Relaxed point defects in Bi4Sb3Cl21 (R3)

Each is one defect in a periodic cell, named by the atoms that it adds and removes. Nearby atoms may have rearranged, and its site needn't be the most stable one. Unless it was free, the lattice is the bulk crystal's, which may come from another functional.

Pb in place of one Bi atom (Bi7Cl42PbSb6, charge -1), relaxed in r2SCAN+rVV10:
56
Lattice="8.6922 5.0184 6.2288 -8.6922 5.0184 6.2288 0 -10.0369 6.2288" pbc="T T T"
Pb 0.001 -0.006 0.34
Cl 0.235 -2.35 1.863
Cl -2.151 0.965 1.853
Cl 1.916 1.38 1.859
Cl 1.078 -4.52 4.572
Cl -4.453 1.336 4.563
Cl 3.373 3.193 4.575
Cl 1.745 -1.095 4.793
Cl -1.827 -0.956 4.8
Cl 0.071 2.061 4.788
Sb -1.257 -3.53 6.362
Sb 3.684 0.674 6.364
Sb -2.429 2.852 6.362
Cl -1.04 -5.564 7.607
Cl 5.335 1.885 7.606
Cl -4.302 3.678 7.607
Cl -3.148 -2.738 7.687
Cl 3.945 -1.357 7.695
Cl -0.798 4.096 7.688
Cl 3.017 -4.847 7.818
Cl -5.706 -0.188 7.819
Cl 2.688 5.036 7.82
Cl 0.405 -2.334 7.89
Cl -2.225 0.818 7.889
Cl 1.817 1.517 7.884
Sb 1.369 -6.547 9.524
Bi -4.92 -4.355 9.515
Bi 6.235 -2.084 9.518
Bi 0.001 0 9.47
Sb -6.354 2.088 9.527
Sb 4.985 4.461 9.524
Bi -1.31 6.44 9.515
Cl -6.47 -5.804 10.923
Cl -2.748 -4.976 10.905
Cl 8.266 -2.696 10.926
Cl -1.557 -1.513 10.913
Cl 2.089 -0.582 10.92
Cl 5.692 0.12 10.895
Cl -0.53 2.115 10.905
Cl -2.946 4.873 10.894
Cl -1.792 8.509 10.92
Cl 0.807 -4.345 10.963
Cl -4.169 1.483 10.97
Cl 3.362 2.88 10.961
Cl 4.616 -3.587 11.054
Cl -5.413 -2.2 11.052
Cl 0.798 5.802 11.063
Bi 2.411 -2.889 12.601
Bi -3.708 -0.641 12.6
Bi 1.297 3.537 12.598
Cl -3.341 -2.891 14.072
Cl 0.372 -2.058 14.108
Cl 4.178 -1.45 14.072
Cl -1.969 0.708 14.108
Cl 1.605 1.354 14.099
Cl -0.837 4.337 14.066

Pb in place of one Bi atom (Bi7Cl42PbSb6, charge +1), relaxed in r2SCAN+rVV10:
56
Lattice="8.6922 5.0184 6.2288 -8.6922 5.0184 6.2288 0 -10.0369 6.2288" pbc="T T T"
Bi -0.046 -0.066 0.241
Cl 0.077 -2.243 1.614
Cl 1.727 1.076 1.673
Cl 1.033 -4.313 4.515
Cl -4.302 1.211 4.539
Cl -0.198 2.075 4.579
Cl -1.44 -1.465 4.989
Cl 2.112 -0.575 5.006
Cl 3.497 2.539 4.951
Sb 3.713 0.613 6.333
Sb -1.302 -3.444 6.357
Sb -2.417 2.925 6.389
Cl 2.932 -4.724 7.686
Cl -3.169 -2.71 7.748
Cl 3.92 -1.353 7.701
Cl 1.892 1.453 7.692
Cl 5.311 1.752 7.679
Cl -4.254 3.738 7.739
Cl -0.74 4.149 7.681
Cl -2.131 0.847 7.814
Cl 6.637 5.842 7.834
Cl -5.696 0.176 7.865
Cl 3.005 4.776 7.933
Cl -0.672 -5.994 7.981
Cl 0.461 -2.144 7.963
Sb 1.175 -6.494 9.436
Sb -6.214 2.043 9.382
Bi -4.955 -4.369 9.532
Bi 6.244 -2.145 9.549
Bi 0.032 -0.04 9.495
Sb 4.841 4.278 9.453
Bi -1.358 6.539 9.455
Cl -4.198 1.504 10.735
Cl 0.744 -4.53 10.847
Cl -6.513 -5.876 10.91
Cl 8.309 -2.717 10.919
Cl -1.483 -1.488 10.943
Cl 2.146 -0.538 10.916
Cl 3.376 2.837 10.881
Cl 0.743 5.843 10.908
Cl -1.876 8.548 10.919
Cl -2.83 -4.863 10.954
Cl 4.639 -3.647 10.95
Cl 5.803 0.209 11.036
Cl -0.538 2.306 10.986
Cl -5.467 -2.086 11.052
Cl -3.194 4.807 11.157
Bi 1.14 3.574 12.543
Pb 2.483 -2.802 12.603
Bi -3.821 -0.66 12.6
Cl 1.579 1.448 14.025
Cl -0.81 4.402 14.026
Cl -3.582 -2.785 14.122
Cl 4.315 -1.369 14.133
Cl -2.019 0.843 14.116
Cl 0.13 -2.058 14.204

Pb in place of one Bi atom (Bi7Cl42PbSb6, atomic moments summing to 0.8 μB), relaxed in r2SCAN+rVV10:
56
Lattice="8.6922 5.0184 6.2288 -8.6922 5.0184 6.2288 0 -10.0369 6.2288" pbc="T T T"
Bi -0.056 -0.044 0.179
Cl 0.146 -2.191 1.647
Cl 1.71 1.169 1.591
Cl 1.019 -4.272 4.547
Cl -4.279 1.202 4.571
Cl -0.205 2.031 4.577
Cl 2.1 -0.785 4.842
Cl 3.409 2.628 4.906
Cl -1.446 -1.478 4.992
Sb 3.74 0.629 6.333
Sb -1.276 -3.452 6.367
Sb -2.418 2.921 6.381
Cl 2.916 -4.766 7.701
Cl 1.744 1.419 7.732
Cl 5.329 1.861 7.746
Cl -4.264 3.738 7.723
Cl -0.754 4.138 7.7
Cl -3.162 -2.702 7.751
Cl 4.025 -1.44 7.8
Cl -2.152 0.843 7.791
Cl 6.594 5.812 7.765
Cl -5.733 0.077 7.87
Cl -0.719 -5.979 8.013
Cl 0.46 -2.159 7.956
Cl 2.967 4.76 7.972
Sb 1.172 -6.52 9.446
Sb -6.224 2.125 9.432
Sb 4.836 4.253 9.444
Bi -1.362 6.525 9.448
Bi -4.941 -4.341 9.517
Bi 6.219 -2.138 9.519
Bi 0.034 0 9.477
Cl -4.179 1.512 10.754
Cl -6.5 -5.857 10.903
Cl 0.745 -4.552 10.891
Cl 4.625 -3.645 10.929
Cl 8.329 -2.737 10.942
Cl -1.526 -1.476 10.948
Cl 2.132 -0.551 10.922
Cl 3.373 2.819 10.885
Cl 0.765 5.856 10.912
Cl -1.887 8.546 10.915
Cl -2.832 -4.834 10.978
Cl -0.512 2.272 10.979
Cl -5.474 -2.067 11.052
Cl 5.793 0.181 11.063
Cl -3.046 4.865 11.078
Pb 2.473 -2.807 12.59
Bi -3.813 -0.645 12.583
Bi 1.176 3.621 12.574
Cl 1.592 1.456 14.034
Cl -0.804 4.424 14.043
Cl -3.559 -2.791 14.11
Cl -2.002 0.825 14.117
Cl 0.178 -2.055 14.19
Cl 4.308 -1.364 14.157
